Relaxed structures from a DFT study of an adatom of Au on free-standing monolayer 1T-PtSe2

They can include metastable forms and reference structures, such as a clean host or a free molecule. Learned potentials proposed many of the starting structures, and made any amorphous part.

A slab (AuPt25Se50, net moment 1 μB), relaxed in HSE06:
76
Lattice="18.4601 0 0 -9.23 15.9869 0 0 0 19" pbc="T T F"
Se 1.834 1.065 7.33
Se 5.533 1.061 7.303
Se 9.235 1.061 7.303
Se 12.933 1.064 7.328
Se 16.614 1.066 7.331
Se -0.006 4.253 7.33
Se 3.716 4.277 7.277
Se 7.385 4.262 7.282
Se 11.054 4.276 7.278
Se 14.775 4.254 7.328
Se -1.846 7.458 7.313
Se 1.839 7.459 7.303
Se 5.537 7.461 7.282
Se 9.232 7.461 7.282
Se 12.929 7.459 7.303
Se 7.384 10.631 7.277
Se -3.69 10.659 7.308
Se -0.002 10.659 7.308
Se 3.69 10.665 7.303
Se 11.078 10.665 7.303
Se -5.54 13.857 7.314
Se -1.846 13.853 7.308
Se 1.848 13.857 7.313
Se 5.543 13.866 7.329
Se 9.225 13.866 7.329
Pt -0.001 0 8.64
Pt 3.692 0.002 8.617
Pt 7.384 0 8.605
Pt 11.076 0.001 8.617
Pt 14.768 0.001 8.639
Pt -1.847 3.197 8.64
Pt 1.862 3.207 8.614
Pt 5.541 3.2 8.593
Pt 9.228 3.2 8.593
Pt 12.908 3.206 8.613
Pt -3.693 6.395 8.617
Pt 0.002 6.395 8.617
Pt 3.695 6.396 8.593
Pt 7.384 6.395 8.583
Pt 11.074 6.396 8.593
Pt -5.538 9.592 8.605
Pt -1.846 9.592 8.612
Pt 1.846 9.592 8.605
Pt 5.539 9.589 8.593
Pt 9.23 9.589 8.593
Pt -7.385 12.789 8.617
Pt -3.692 12.79 8.612
Pt 0 12.79 8.612
Pt 3.693 12.789 8.617
Pt 7.384 12.772 8.614
Se 3.704 2.141 9.91
Se 7.384 2.136 9.9
Se 11.065 2.14 9.909
Se -1.846 5.336 9.929
Se 1.86 5.336 9.91
Se 5.543 5.332 9.89
Se 9.226 5.332 9.89
Se 12.909 5.335 9.909
Se -3.695 8.528 9.912
Se 0.004 8.528 9.912
Se 3.696 8.524 9.9
Se 7.384 8.521 9.89
Se 11.073 8.524 9.9
Se -5.538 11.72 9.912
Se -1.846 11.724 9.914
Se 1.846 11.72 9.912
Se 5.54 11.709 9.91
Se 9.229 11.709 9.91
Se -7.378 14.918 9.929
Se -3.689 14.923 9.912
Se -0.003 14.923 9.912
Se 3.686 14.918 9.928
Se -0.027 2.117 9.962
Se 14.79 2.119 9.959
Se 7.383 14.95 9.96
Au 16.635 1.063 11.723

A slab (AuPt25Se50, net moment 1 μB), relaxed in HSE06:
76
Lattice="18.4601 0 0 -9.23 15.9869 0 0 0 19" pbc="T T F"
Se 9.23 1.069 7.732
Se 16.472 1.053 7.749
Se 0.003 4.248 7.681
Se 3.725 4.263 7.712
Se 7.386 4.258 7.73
Se 11.068 4.26 7.723
Se 14.73 4.272 7.699
Se -1.856 7.473 7.7
Se 1.858 7.471 7.702
Se 5.554 7.469 7.715
Se 9.228 7.488 7.74
Se 12.904 7.471 7.71
Se 0.002 10.667 7.748
Se 1.974 1.03 7.785
Se 5.493 1.035 7.803
Se 12.965 1.036 7.792
Se -3.696 10.684 7.774
Se 3.698 10.682 7.773
Se 7.405 10.715 7.813
Se 11.055 10.718 7.814
Se -1.856 13.847 7.789
Se 1.858 13.847 7.785
Se 9.232 13.845 7.916
Se -5.547 13.859 7.905
Se 5.553 13.858 7.894
Pt -0.02 0.119 8.879
Pt 1.873 3.206 9.003
Pt 9.23 3.2 9.038
Pt 12.915 3.203 9.038
Pt 16.582 3.214 8.99
Pt 0 6.391 8.984
Pt 3.7 6.398 9.01
Pt 7.387 6.398 9.03
Pt 11.071 6.399 9.026
Pt 14.759 6.402 9.004
Pt -1.843 9.586 9.039
Pt 1.846 9.586 9.04
Pt 7.396 0 9.068
Pt 11.069 0.001 9.063
Pt 5.543 3.2 9.051
Pt -5.536 9.587 9.055
Pt 5.538 9.587 9.056
Pt 9.23 9.598 9.093
Pt -3.674 12.779 9.133
Pt 0.003 12.783 9.075
Pt 3.68 12.781 9.126
Pt 14.745 0 9.195
Pt -7.349 12.771 9.233
Pt 7.354 12.771 9.226
Pt -5.509 15.98 9.216
Se -0.011 2.154 10.238
Se -1.844 5.339 10.289
Se 1.84 5.337 10.293
Se 5.54 5.339 10.326
Se 9.231 5.333 10.336
Se 12.92 5.339 10.318
Se -3.687 8.508 10.331
Se 0.001 8.496 10.316
Se 3.688 8.508 10.333
Se 7.394 2.141 10.357
Se 11.07 2.142 10.351
Se 3.693 2.193 10.395
Se 14.764 2.196 10.379
Se 7.376 8.507 10.357
Se 11.085 8.507 10.355
Se -5.487 11.646 10.437
Se -1.817 11.691 10.385
Se 1.824 11.693 10.383
Se 5.492 11.651 10.434
Se -3.61 14.918 10.448
Se 0.004 14.926 10.367
Se 3.623 14.922 10.438
Se 9.23 11.686 10.482
Se -6.86 14.626 10.891
Se 6.891 14.643 10.867
Au 9.247 15.007 11.319

A slab (AuPt25Se50, charge -1), relaxed in r2SCAN+rVV10:
76
Lattice="18.4222 0 0 -9.2111 15.9541 0 0 0 19" pbc="T T F"
Se 12.819 1.109 7.248
Se 5.595 1.107 7.25
Se 9.209 1.063 7.29
Se 14.747 4.249 7.321
Se -0.001 4.251 7.34
Se 3.672 4.25 7.322
Se 7.364 4.258 7.291
Se 11.054 4.258 7.291
Se -1.839 7.448 7.324
Se 1.838 7.449 7.326
Se 9.209 7.367 7.251
Se 5.525 7.46 7.322
Se 12.894 7.459 7.32
Se -3.689 10.64 7.336
Se 0 10.634 7.324
Se 3.687 10.64 7.34
Se -1.854 13.823 7.319
Se 1.852 13.823 7.321
Se 1.812 1.042 7.378
Se 16.607 1.041 7.379
Se 7.373 10.674 7.379
Se 11.045 10.674 7.377
Se -5.563 13.816 7.376
Se 5.56 13.816 7.379
Se 9.209 13.829 7.44
Pt 3.697 0.01 8.64
Pt 7.368 0.004 8.625
Pt 11.051 0.005 8.626
Pt 14.721 0.01 8.64
Pt 5.528 3.192 8.627
Pt 9.209 3.193 8.61
Pt 12.891 3.192 8.626
Pt -3.687 6.383 8.64
Pt 3.684 6.383 8.643
Pt 7.369 6.381 8.627
Pt 11.05 6.382 8.626
Pt 9.21 9.558 8.641
Pt -0.001 12.766 8.64
Pt -1.843 3.19 8.667
Pt 1.84 3.19 8.668
Pt -0.001 6.383 8.654
Pt -5.53 9.576 8.664
Pt -1.844 9.574 8.652
Pt 1.841 9.574 8.654
Pt 5.527 9.576 8.668
Pt -3.688 12.766 8.664
Pt 3.686 12.766 8.667
Pt -0.001 0 8.753
Pt -7.372 12.766 8.75
Pt 7.369 12.766 8.753
Se 7.371 2.131 9.938
Se 11.047 2.132 9.938
Se 9.21 5.315 9.939
Se 3.703 2.126 9.962
Se 14.716 2.127 9.961
Se -0.001 2.155 10.022
Se -1.85 5.325 9.975
Se 1.846 5.325 9.976
Se 5.526 5.319 9.964
Se 12.894 5.32 9.962
Se -3.684 8.503 9.973
Se -0.002 8.511 9.978
Se 3.681 8.503 9.976
Se 7.379 8.495 9.963
Se 11.042 8.495 9.961
Se -5.505 11.688 10.019
Se -1.836 11.704 9.973
Se 1.833 11.704 9.975
Se 5.503 11.689 10.023
Se -3.678 14.909 9.961
Se -0.002 14.893 9.962
Se 3.674 14.911 9.961
Se 9.211 11.689 10.091
Se -7.359 14.897 10.09
Se 7.359 14.897 10.093
Au 9.197 13.835 11.752

A slab (AuPt25Se50, charge -1), relaxed in r2SCAN+rVV10:
76
Lattice="18.4222 0 0 -9.2111 15.9541 0 0 0 19" pbc="T T F"
Se 0 4.198 7.812
Se 2.176 0.985 7.914
Se 16.248 0.984 7.915
Se 3.78 4.264 7.88
Se 7.401 4.267 7.949
Se 11.023 4.267 7.949
Se 14.644 4.264 7.88
Se -1.865 7.442 7.86
Se 1.866 7.442 7.86
Se 5.558 7.464 7.904
Se 9.211 7.485 7.935
Se 12.865 7.464 7.904
Se 0 10.641 7.942
Se 9.211 13.797 7.932
Se 5.577 1.043 8.017
Se 12.846 1.043 8.017
Se 9.211 1.078 7.982
Se -3.683 10.662 7.96
Se 3.684 10.661 7.96
Se 7.381 10.712 7.971
Se 11.041 10.712 7.971
Se -1.83 13.823 8.029
Se 1.831 13.822 8.029
Se -5.47 13.849 8.086
Se 5.471 13.848 8.087
Pt 0.001 0.212 8.558
Pt 1.914 3.171 9.143
Pt 16.509 3.171 9.143
Pt 0 6.347 9.142
Pt 3.702 6.384 9.206
Pt 14.721 6.384 9.205
Pt -1.839 9.545 9.24
Pt 1.84 9.545 9.241
Pt 5.562 3.205 9.28
Pt 9.212 3.207 9.302
Pt 12.861 3.205 9.28
Pt 7.38 6.408 9.258
Pt 11.043 6.408 9.258
Pt -5.53 9.584 9.257
Pt 5.531 9.584 9.258
Pt 9.211 9.619 9.281
Pt 0 12.733 9.332
Pt -1.802 15.946 9.348
Pt 1.803 15.946 9.348
Pt -3.65 12.741 9.366
Pt 3.65 12.74 9.366
Pt -7.332 12.795 9.369
Pt 7.332 12.795 9.369
Pt -5.399 15.944 9.443
Pt 5.4 15.944 9.443
Se 0.001 2.021 10.216
Se -1.829 5.301 10.472
Se 1.83 5.301 10.472
Se 0 8.435 10.519
Se 7.385 2.142 10.645
Se 11.038 2.142 10.645
Se 3.705 2.194 10.612
Se 14.718 2.194 10.612
Se 5.53 5.348 10.569
Se 12.893 5.348 10.568
Se 9.212 5.352 10.603
Se -3.681 8.487 10.555
Se 3.682 8.487 10.556
Se 7.37 8.531 10.583
Se 11.053 8.531 10.583
Se -1.814 11.622 10.643
Se 1.815 11.621 10.643
Se 9.212 11.74 10.644
Se -5.499 11.643 10.653
Se 5.499 11.643 10.653
Se 0 14.853 10.684
Se -3.546 14.838 10.756
Se 3.547 14.838 10.757
Se -6.873 14.655 11.035
Se 6.873 14.655 11.035
Au 9.211 15.19 11.188

A slab (AuPt25Se50, charge -1), relaxed in r2SCAN+rVV10:
76
Lattice="18.4222 0 0 -9.2111 15.9541 0 0 0 19" pbc="T T F"
Se 16.451 1.154 7.543
Se 9.181 1.097 7.648
Se 12.79 1.102 7.575
Se 10.988 4.293 7.646
Se 14.688 4.299 7.592
Se 12.857 7.455 7.649
Se 0.043 4.225 7.707
Se 7.312 4.26 7.737
Se -1.834 7.447 7.659
Se 1.864 7.434 7.708
Se 5.521 7.45 7.745
Se 9.179 7.489 7.736
Se 0.02 10.63 7.69
Se 3.71 10.633 7.718
Se -3.679 10.655 7.737
Se -1.852 13.823 7.747
Se 1.851 13.824 7.669
Se 5.587 13.81 7.735
Se 5.436 1.044 7.825
Se 3.667 4.214 7.794
Se 7.394 10.669 7.801
Se 11.031 10.713 7.817
Se -5.5 13.828 7.938
Se 1.861 0.933 7.992
Se 9.298 13.851 7.962
Pt 12.858 3.212 8.924
Pt 16.537 3.224 8.947
Pt 7.382 0.002 9.05
Pt 11.024 0.017 8.961
Pt 14.705 0.039 8.961
Pt 9.186 3.204 9.007
Pt 0.001 6.372 9.004
Pt 11.034 6.398 9.008
Pt 14.72 6.396 8.96
Pt -5.514 9.559 9.043
Pt -1.82 9.558 9.015
Pt 1.856 9.569 9.026
Pt 0.027 12.758 9.02
Pt 3.698 12.776 9.02
Pt 18.222 0.078 9.058
Pt 1.826 3.161 9.131
Pt 5.508 3.184 9.12
Pt 3.678 6.374 9.068
Pt 7.355 6.39 9.065
Pt 5.53 9.578 9.074
Pt 9.214 9.587 9.119
Pt -3.625 12.734 9.142
Pt 7.388 12.765 9.151
Pt -7.276 12.733 9.301
Pt -5.458 15.914 9.319
Se 14.685 2.168 10.238
Se 11.049 2.139 10.28
Se -1.874 5.335 10.296
Se 12.89 5.319 10.28
Se -3.662 8.483 10.329
Se 0.009 8.493 10.333
Se 1.861 11.704 10.34
Se 0.039 14.888 10.339
Se 3.66 14.934 10.293
Se 7.394 2.119 10.383
Se -0.127 2.179 10.362
Se 1.814 5.334 10.379
Se 5.523 5.33 10.408
Se 9.214 5.319 10.356
Se 3.677 8.511 10.376
Se 7.362 8.504 10.411
Se 11.081 8.494 10.384
Se -1.756 11.652 10.385
Se 5.493 11.703 10.4
Se 3.681 2.157 10.519
Se -5.404 11.584 10.495
Se 9.211 11.69 10.522
Se -3.526 14.838 10.517
Se 7.192 14.893 10.482
Se -6.588 14.455 11.051
Au 9.539 14.999 11.457

A slab (AuPt25Se50, charge -1, net moment 2 μB), relaxed in r2SCAN+rVV10:
76
Lattice="18.4222 0 0 -9.2111 15.9541 0 0 0 19" pbc="T T F"
Se 12.781 1.128 7.496
Se 9.174 1.095 7.584
Se 16.466 1.129 7.562
Se 10.99 4.296 7.579
Se 14.714 4.284 7.56
Se -1.829 7.449 7.621
Se 12.864 7.459 7.605
Se 0.022 10.632 7.648
Se 1.865 13.821 7.621
Se 0.035 4.227 7.676
Se 3.66 4.219 7.742
Se 7.311 4.262 7.675
Se 1.861 7.438 7.669
Se 5.519 7.456 7.699
Se 9.178 7.476 7.673
Se 3.713 10.636 7.685
Se -3.677 10.657 7.695
Se -1.855 13.82 7.688
Se 5.609 13.813 7.728
Se 5.442 1.052 7.753
Se 7.392 10.684 7.776
Se 11.03 10.712 7.785
Se 1.826 0.943 7.944
Se -5.519 13.824 7.896
Se 9.298 13.838 7.964
Pt 11.038 0.021 8.898
Pt 14.677 0.063 8.902
Pt 9.188 3.205 8.942
Pt 12.858 3.216 8.867
Pt 16.539 3.217 8.927
Pt 14.726 6.39 8.917
Pt 7.379 0.004 8.985
Pt 0.001 6.376 8.97
Pt 3.677 6.377 9.023
Pt 7.355 6.39 9.011
Pt 11.034 6.398 8.952
Pt -5.509 9.554 9.002
Pt -1.82 9.563 8.974
Pt 1.856 9.573 8.988
Pt 5.53 9.579 9.04
Pt 0.028 12.764 8.967
Pt 3.703 12.778 8.988
Pt 18.27 0.056 9.097
Pt 1.822 3.168 9.091
Pt 5.505 3.185 9.059
Pt 9.215 9.581 9.079
Pt -3.63 12.74 9.093
Pt 7.392 12.756 9.163
Pt -5.475 15.925 9.248
Pt -7.277 12.722 9.279
Se 11.048 2.143 10.216
Se 14.669 2.176 10.21
Se 12.888 5.317 10.23
Se 3.66 14.946 10.246
Se 7.395 2.123 10.316
Se -1.871 5.333 10.264
Se 1.818 5.337 10.341
Se 9.215 5.316 10.294
Se -3.66 8.479 10.285
Se 0.008 8.498 10.295
Se 3.675 8.508 10.336
Se 11.085 8.482 10.337
Se -1.758 11.664 10.335
Se 1.856 11.711 10.297
Se 0.036 14.903 10.271
Se -0.114 2.187 10.356
Se 5.524 5.326 10.355
Se 7.365 8.496 10.366
Se -5.401 11.571 10.448
Se 5.483 11.693 10.381
Se -3.535 14.866 10.439
Se 3.684 2.159 10.462
Se 9.221 11.669 10.515
Se 7.247 14.845 10.559
Se -6.609 14.479 11.013
Au 9.516 14.823 11.504

A slab (AuPt25Se50, charge -1), relaxed in r2SCAN+rVV10:
76
Lattice="18.4222 0 0 -9.2111 15.9541 0 0 0 19" pbc="T T F"
Se 3.755 4.298 7.248
Se 10.981 4.298 7.248
Se 7.368 10.557 7.249
Se 5.515 1.06 7.319
Se 9.221 1.06 7.319
Se 7.368 4.254 7.29
Se -1.844 7.442 7.336
Se 1.831 7.441 7.319
Se 5.523 7.449 7.29
Se 9.212 7.449 7.29
Se 12.905 7.441 7.319
Se -3.682 10.64 7.322
Se -0.005 10.64 7.322
Se 3.684 10.65 7.319
Se 11.052 10.65 7.319
Se -5.532 13.831 7.336
Se -1.844 13.825 7.322
Se 1.845 13.831 7.336
Se 1.806 1.053 7.376
Se 12.929 1.053 7.376
Se 16.579 1.066 7.438
Se -0.03 4.232 7.376
Se 14.765 4.232 7.376
Se 5.532 13.865 7.376
Se 9.203 13.865 7.376
Pt 7.368 0.003 8.639
Pt 1.855 3.201 8.638
Pt 5.526 3.195 8.625
Pt 9.209 3.195 8.625
Pt 12.88 3.201 8.638
Pt 3.686 6.383 8.625
Pt 7.368 6.384 8.609
Pt 11.049 6.383 8.625
Pt -5.529 9.574 8.639
Pt 1.842 9.574 8.639
Pt 5.527 9.572 8.625
Pt 9.208 9.572 8.625
Pt 7.368 12.749 8.639
Pt 3.681 0.003 8.664
Pt 11.055 0.003 8.665
Pt -3.685 6.381 8.665
Pt -0.002 6.381 8.665
Pt -1.843 9.574 8.651
Pt -7.372 12.767 8.665
Pt -3.686 12.765 8.651
Pt -0.001 12.765 8.651
Pt 3.685 12.767 8.665
Pt -0.003 0.003 8.75
Pt 14.738 0.003 8.75
Pt -1.844 3.191 8.75
Se 5.529 5.322 9.937
Se 9.206 5.322 9.937
Se 7.368 8.506 9.937
Se 3.691 2.147 9.96
Se 7.368 2.129 9.961
Se 11.044 2.147 9.96
Se -1.843 5.346 10.02
Se 1.861 5.318 9.96
Se 12.875 5.318 9.96
Se -3.691 8.516 9.973
Se 0.004 8.516 9.973
Se 3.683 8.511 9.962
Se 11.052 8.511 9.962
Se -5.526 11.694 9.973
Se -1.843 11.702 9.975
Se 1.839 11.694 9.973
Se 5.536 11.686 9.961
Se 9.199 11.686 9.961
Se -7.347 14.88 10.02
Se -3.678 14.895 9.972
Se -0.009 14.895 9.972
Se 3.66 14.879 10.02
Se 0.008 2.135 10.09
Se 14.727 2.135 10.09
Se 7.368 14.881 10.09
Au 16.579 1.069 11.752

A slab (AuPt25Se50, charge -1), relaxed in HSE06:
76
Lattice="18.4601 0 0 -9.23 15.9869 0 0 0 19" pbc="T T F"
Se 5.607 1.106 7.235
Se 12.852 1.106 7.234
Se 9.23 7.381 7.235
Se 9.23 1.066 7.274
Se 0 4.258 7.31
Se 3.684 4.257 7.297
Se 7.384 4.263 7.273
Se 11.076 4.263 7.273
Se 14.777 4.257 7.297
Se -1.843 7.462 7.296
Se 1.844 7.462 7.296
Se 5.54 7.471 7.297
Se 12.921 7.471 7.297
Se -3.696 10.661 7.31
Se 0 10.655 7.296
Se 3.696 10.66 7.31
Se -1.856 13.852 7.297
Se 1.856 13.852 7.297
Se 1.82 1.042 7.352
Se 16.641 1.042 7.352
Se 7.391 10.693 7.351
Se 11.069 10.693 7.351
Se -5.571 13.844 7.352
Se 5.572 13.844 7.352
Se 9.23 13.855 7.403
Pt 3.705 0.007 8.597
Pt 7.385 0.003 8.586
Pt 11.075 0.003 8.586
Pt 14.755 0.007 8.597
Pt -1.845 3.195 8.618
Pt 1.846 3.195 8.618
Pt 5.541 3.197 8.585
Pt 9.23 3.198 8.573
Pt 12.919 3.197 8.586
Pt -3.692 6.395 8.594
Pt 0 6.394 8.602
Pt 3.693 6.395 8.594
Pt 7.386 6.393 8.585
Pt 11.075 6.393 8.585
Pt -5.54 9.594 8.617
Pt -1.846 9.592 8.602
Pt 1.847 9.592 8.602
Pt 5.54 9.594 8.617
Pt 9.23 9.578 8.597
Pt -3.694 12.791 8.618
Pt 0 12.79 8.594
Pt 3.695 12.791 8.618
Pt 7.387 12.791 8.697
Pt 11.073 12.791 8.697
Pt -9.23 15.983 8.697
Se 3.709 2.132 9.897
Se 7.387 2.133 9.877
Se 11.074 2.133 9.877
Se 14.751 2.132 9.897
Se 0 2.156 9.947
Se -1.85 5.335 9.903
Se 1.85 5.335 9.903
Se 5.536 5.331 9.898
Se 9.23 5.326 9.877
Se 12.925 5.331 9.898
Se -3.689 8.52 9.903
Se 0 8.526 9.904
Se 3.689 8.52 9.903
Se 7.392 8.512 9.896
Se 11.068 8.512 9.896
Se -5.517 11.712 9.947
Se -1.839 11.724 9.903
Se 1.839 11.724 9.903
Se 5.517 11.712 9.947
Se -3.683 14.935 9.897
Se 0 14.918 9.899
Se 3.683 14.935 9.897
Se 9.23 11.725 10.018
Se -7.385 14.92 10.019
Se 7.386 14.92 10.019
Au 9.229 13.857 11.766

A slab (AuPt25Se50, charge -1), relaxed in HSE06:
76
Lattice="18.4601 0 0 -9.23 15.9869 0 0 0 19" pbc="T T F"
Se 0 4.215 7.804
Se 2.187 0.994 7.916
Se 16.274 0.994 7.916
Se 3.794 4.276 7.877
Se 14.666 4.276 7.878
Se -1.871 7.462 7.856
Se 1.872 7.462 7.856
Se 5.571 7.479 7.901
Se 9.23 7.497 7.933
Se 12.89 7.479 7.901
Se 0 10.668 7.942
Se 9.23 13.816 7.933
Se 5.584 1.043 8.027
Se 12.877 1.043 8.027
Se 9.23 1.078 7.992
Se 7.416 4.272 7.953
Se 11.045 4.272 7.953
Se -3.691 10.687 7.96
Se 3.692 10.687 7.96
Se 7.396 10.728 7.965
Se 11.065 10.728 7.965
Se -1.835 13.853 8.035
Se 1.836 13.853 8.035
Se -5.484 13.879 8.089
Se 5.484 13.879 8.089
Pt 0 0.222 8.527
Pt 1.92 3.186 9.112
Pt 16.54 3.186 9.112
Pt 0 6.365 9.115
Pt 3.711 6.4 9.18
Pt 7.395 6.42 9.235
Pt 11.066 6.42 9.235
Pt 14.749 6.4 9.181
Pt -5.542 9.603 9.233
Pt -1.843 9.568 9.217
Pt 1.844 9.568 9.216
Pt 5.543 9.603 9.233
Pt 5.573 3.211 9.263
Pt 9.23 3.212 9.288
Pt 12.888 3.211 9.263
Pt 9.23 9.635 9.253
Pt -7.347 12.815 9.345
Pt -3.659 12.769 9.346
Pt 0 12.761 9.314
Pt 3.66 12.769 9.346
Pt 7.348 12.815 9.345
Pt -1.808 15.979 9.336
Pt 1.809 15.979 9.336
Pt -5.414 15.974 9.43
Pt 5.414 15.974 9.43
Se 0 2.034 10.143
Se -1.833 5.317 10.422
Se 1.833 5.317 10.422
Se 5.54 5.361 10.525
Se 12.921 5.361 10.525
Se -3.689 8.508 10.51
Se 0 8.456 10.472
Se 3.69 8.508 10.51
Se 7.385 8.547 10.537
Se 11.076 8.547 10.537
Se 7.398 2.147 10.609
Se 11.062 2.147 10.609
Se 3.708 2.202 10.569
Se 14.753 2.202 10.569
Se 9.23 5.363 10.562
Se -1.819 11.646 10.6
Se 1.82 11.646 10.6
Se -5.515 11.669 10.607
Se 5.516 11.669 10.607
Se 9.23 11.754 10.593
Se 0 14.883 10.648
Se -3.562 14.869 10.718
Se 3.562 14.869 10.718
Se -6.89 14.671 10.996
Se 6.89 14.671 10.996
Au 9.23 15.226 11.196

A slab (AuPt25Se50, charge -2, net moment 1 μB), relaxed in r2SCAN+rVV10:
76
Lattice="18.4222 0 0 -9.2111 15.9541 0 0 0 19" pbc="T T F"
Pt 0.003 0.209 8.039
Se 2.167 1.124 7.972
Se 16.259 1.121 7.977
Se 0.001 4.193 8.106
Se 3.721 4.24 8.105
Se 14.702 4.239 8.106
Se 7.385 4.264 8.149
Se 11.039 4.264 8.149
Se -1.852 7.431 8.082
Se 1.853 7.431 8.082
Se 5.557 7.449 8.098
Se 12.867 7.449 8.098
Se 9.212 7.471 8.14
Se -3.689 10.648 8.123
Se 0 10.638 8.11
Se 3.69 10.648 8.124
Se 7.384 10.675 8.131
Se 11.038 10.675 8.13
Se 9.21 13.768 8.077
Se 5.579 1.069 8.158
Se 9.212 1.084 8.156
Se 12.846 1.067 8.16
Se -5.503 13.845 8.187
Se -1.835 13.836 8.165
Se 1.836 13.836 8.166
Se 5.503 13.845 8.189
Pt 1.86 3.168 9.439
Pt 16.565 3.167 9.439
Pt 0.001 6.363 9.4
Pt 3.693 6.381 9.416
Pt 14.73 6.38 9.417
Pt -5.529 9.583 9.438
Pt -1.84 9.557 9.424
Pt 1.84 9.556 9.424
Pt 5.53 9.582 9.439
Pt 5.541 3.196 9.47
Pt 9.212 3.203 9.487
Pt 12.883 3.195 9.471
Pt 7.375 6.399 9.46
Pt 11.049 6.399 9.46
Pt 9.212 9.609 9.464
Pt 0 12.747 9.474
Pt -7.361 12.805 9.489
Pt -3.67 12.755 9.487
Pt 3.67 12.755 9.488
Pt 7.362 12.805 9.49
Pt -5.454 15.948 9.519
Pt -1.818 15.95 9.501
Pt 1.819 15.95 9.502
Pt 5.456 15.947 9.523
Se -1.841 5.332 10.737
Se 1.843 5.334 10.737
Se -3.677 8.502 10.75
Se 0 8.482 10.736
Se 3.692 2.139 10.793
Se 7.376 2.131 10.815
Se 11.048 2.131 10.816
Se 14.733 2.14 10.794
Se 5.52 5.338 10.771
Se 9.212 5.341 10.803
Se 12.904 5.338 10.771
Se 3.677 8.502 10.75
Se 7.364 8.533 10.775
Se 11.06 8.534 10.774
Se -5.499 11.674 10.803
Se -1.828 11.658 10.787
Se 1.828 11.657 10.787
Se 5.499 11.673 10.804
Se 9.212 11.75 10.787
Se 0 14.854 10.834
Se -3.609 14.85 10.86
Se 3.609 14.849 10.863
Se 0.001 2.46 10.954
Se -7.048 14.749 11.025
Se 7.051 14.747 11.028
Au 9.213 15.93 10.985

A slab (AuPt25Se50, charge -2, net moment 1 μB), relaxed in r2SCAN+rVV10:
76
Lattice="18.4222 0 0 -9.2111 15.9541 0 0 0 19" pbc="T T F"
Se 0.001 4.178 7.824
Se 2.186 0.983 7.912
Se 16.24 0.983 7.913
Se 3.787 4.276 7.884
Se 14.638 4.276 7.884
Se -1.867 7.441 7.879
Se 1.87 7.441 7.879
Se 5.56 7.464 7.926
Se 12.866 7.464 7.926
Se 5.58 1.04 8.032
Se 12.845 1.04 8.032
Se 9.213 1.08 7.998
Se 7.403 4.27 7.967
Se 11.023 4.269 7.967
Se 9.213 7.49 7.963
Se 0.002 10.636 7.96
Se -3.685 10.662 7.99
Se 3.689 10.662 7.99
Se 7.392 10.724 8.001
Se 11.033 10.723 8.001
Se 9.213 13.808 7.977
Se -1.83 13.821 8.05
Se 1.833 13.821 8.05
Se -5.478 13.852 8.095
Se 5.482 13.853 8.096
Pt 0.002 0.245 8.548
Pt 1.913 3.164 9.154
Pt 16.512 3.164 9.154
Pt 0.002 6.336 9.156
Pt 3.703 6.384 9.224
Pt 14.722 6.383 9.224
Pt 5.561 3.205 9.293
Pt 9.213 3.208 9.32
Pt 12.865 3.205 9.294
Pt 7.381 6.409 9.28
Pt 11.045 6.409 9.28
Pt -1.84 9.543 9.261
Pt 1.843 9.543 9.261
Pt -5.526 9.582 9.285
Pt 5.53 9.582 9.286
Pt 9.213 9.626 9.314
Pt -3.653 12.744 9.389
Pt 0.002 12.729 9.351
Pt 3.657 12.744 9.389
Pt -7.319 12.79 9.404
Pt 7.323 12.791 9.404
Pt -1.8 15.946 9.365
Pt 1.804 15.946 9.366
Pt -5.394 15.941 9.456
Pt 5.397 15.941 9.457
Se 0.002 2.033 10.253
Se -1.828 5.296 10.491
Se 1.833 5.296 10.492
Se 0.002 8.436 10.537
Se 3.703 2.196 10.621
Se 14.722 2.196 10.622
Se 5.53 5.348 10.587
Se 9.213 5.35 10.625
Se 12.896 5.349 10.587
Se -3.666 8.471 10.591
Se 3.669 8.472 10.59
Se 7.369 8.529 10.609
Se 11.056 8.529 10.609
Se 7.385 2.142 10.662
Se 11.04 2.142 10.663
Se -5.486 11.638 10.686
Se -1.799 11.61 10.669
Se 1.803 11.611 10.668
Se 5.489 11.639 10.686
Se 9.213 11.752 10.682
Se 0.002 14.851 10.701
Se -3.542 14.842 10.778
Se 3.546 14.841 10.779
Se -6.872 14.661 11.053
Se 6.875 14.662 11.052
Au 9.213 15.212 11.176
